Relaxed crystal structures

Sc7ZrB16 (P6/mmm), relaxed in r2SCAN:
{"group": "P6/mmm", "cell": {"a": 6.291, "c": 7.058}, "sites": [["Sc", "1a", 0, 0, 0], ["Sc", "3f", 0.5, 0, 0], ["Sc", "3g", 0.5, 0, 0.5], ["Zr", "1b", 0, 0, 0.5], ["B", "4h", "1/3", "2/3", 0.2497], ["B", "12o", 0.1667, 0.3334, 0.2499]]}

Sc7TaB16 (P6/mmm), relaxed in r2SCAN:
{"group": "P6/mmm", "cell": {"a": 6.255, "c": 6.975}, "sites": [["Sc", "1a", 0, 0, 0], ["Sc", "3f", 0.5, 0, 0], ["Sc", "3g", 0.5, 0, 0.5], ["Ta", "1b", 0, 0, 0.5], ["B", "4h", "1/3", "2/3", 0.2527], ["B", "12o", 0.1652, 0.3304, 0.2536]]}

Sc7CrB16 (P6/mmm), relaxed in r2SCAN:
{"group": "P6/mmm", "cell": {"a": 6.222, "c": 6.949}, "sites": [["Sc", "1a", 0, 0, 0], ["Sc", "3f", 0.5, 0, 0], ["Sc", "3g", 0.5, 0, 0.5], ["Cr", "1b", 0, 0, 0.5], ["B", "4h", "1/3", "2/3", 0.2563], ["B", "12o", 0.164, 0.328, 0.2545]]}

Sc7CrB16 (P6/mmm), relaxed in PBEsol:
{"group": "P6/mmm", "cell": {"a": 6.188, "c": 6.826}, "sites": [["Sc", "1a", 0, 0, 0], ["Sc", "3f", 0.5, 0, 0], ["Sc", "3g", 0.5, 0, 0.5], ["Cr", "1b", 0, 0, 0.5], ["B", "4h", "1/3", "2/3", 0.2559], ["B", "12o", 0.1638, 0.3276, 0.2566]]}

Sc2CrB6 (P6/mmm), no spin, relaxed in r2SCAN:
{"group": "P6/mmm", "cell": {"a": 3.062, "c": 10.014}, "sites": [["Cr", "1a", 0, 0, 0], ["Sc", "2e", 0, 0, 0.3209], ["B", "4h", "1/3", "2/3", 0.147], ["B", "2d", "1/3", "2/3", 0.5]]}

YSc7B16 (P6/mmm), relaxed in r2SCAN:
{"group": "P6/mmm", "cell": {"a": 6.325, "c": 7.151}, "sites": [["Y", "1a", 0, 0, 0], ["Sc", "1b", 0, 0, 0.5], ["Sc", "3f", 0.5, 0, 0], ["Sc", "3g", 0.5, 0, 0.5], ["B", "4h", "1/3", "2/3", 0.2528], ["B", "12o", 0.1687, 0.3374, 0.2549]]}

ZrB2 (P6/mmm), no spin, relaxed in r2SCAN:
{"group": "P6/mmm", "cell": {"a": 3.168, "c": 3.551}, "sites": [["Zr", "1a", 0, 0, 0], ["B", "2d", "1/3", "2/3", 0.5]]}

Sc7NbB16 (P6/mmm), relaxed in r2SCAN:
{"group": "P6/mmm", "cell": {"a": 6.26, "c": 6.985}, "sites": [["Sc", "1a", 0, 0, 0], ["Sc", "3f", 0.5, 0, 0], ["Sc", "3g", 0.5, 0, 0.5], ["Nb", "1b", 0, 0, 0.5], ["B", "4h", "1/3", "2/3", 0.2522], ["B", "12o", 0.1654, 0.3308, 0.2527]]}

Sc7TiB16 (P6/mmm), relaxed in r2SCAN:
{"group": "P6/mmm", "cell": {"a": 6.252, "c": 6.977}, "sites": [["Sc", "1a", 0, 0, 0], ["Sc", "3f", 0.5, 0, 0], ["Sc", "3g", 0.5, 0, 0.5], ["Ti", "1b", 0, 0, 0.5], ["B", "4h", "1/3", "2/3", 0.2523], ["B", "12o", 0.1649, 0.3298, 0.2542]]}

Sc7HfB16 (P6/mmm), relaxed in r2SCAN:
{"group": "P6/mmm", "cell": {"a": 6.283, "c": 7.033}, "sites": [["Sc", "1a", 0, 0, 0], ["Sc", "3f", 0.5, 0, 0], ["Sc", "3g", 0.5, 0, 0.5], ["Hf", "1b", 0, 0, 0.5], ["B", "4h", "1/3", "2/3", 0.2503], ["B", "12o", 0.1664, 0.3328, 0.2512]]}

Sc7VB16 (P6/mmm), relaxed in r2SCAN:
{"group": "P6/mmm", "cell": {"a": 6.231, "c": 6.93}, "sites": [["Sc", "1a", 0, 0, 0], ["Sc", "3f", 0.5, 0, 0], ["Sc", "3g", 0.5, 0, 0.5], ["V", "1b", 0, 0, 0.5], ["B", "4h", "1/3", "2/3", 0.2542], ["B", "12o", 0.164, 0.328, 0.2559]]}
